Relaxed structures from a DFT study of gaseous AsFCl2; name: dichlorofluoroarsine

They can include metastable forms and fragments. An ion may have rearranged or come apart. Learned potentials proposed many of the starting structures.

The neutral form of AsFCl2 (1 As, 2 Cl and 1 F atoms, singlet), relaxed in ωB97X-D3(BJ):
4
pbc="F F F"
As -0.045 -0.447 0.601
F -1.142 -0.869 -0.667
Cl 1.725 -0.329 -0.617
Cl -0.539 1.645 0.683

The cation of AsFCl2 (1 As, 2 Cl and 1 F atoms, charge +1, doublet), relaxed in ωB97X-D3(BJ):
4
pbc="F F F"
As 0.139 -0.024 0.492
F -1.068 -1.177 0.339
Cl -0.715 1.782 -0.026
Cl 1.645 -0.581 -0.804

The anion of AsFCl2 (1 As, 2 Cl and 1 F atoms, charge -1, doublet), relaxed in ωB97X-D3(BJ):
4
pbc="F F F"
As 0.288 0.103 0.347
F -0.803 -0.284 -0.971
Cl 1.937 -1.406 -0.636
Cl -1.422 1.587 1.259
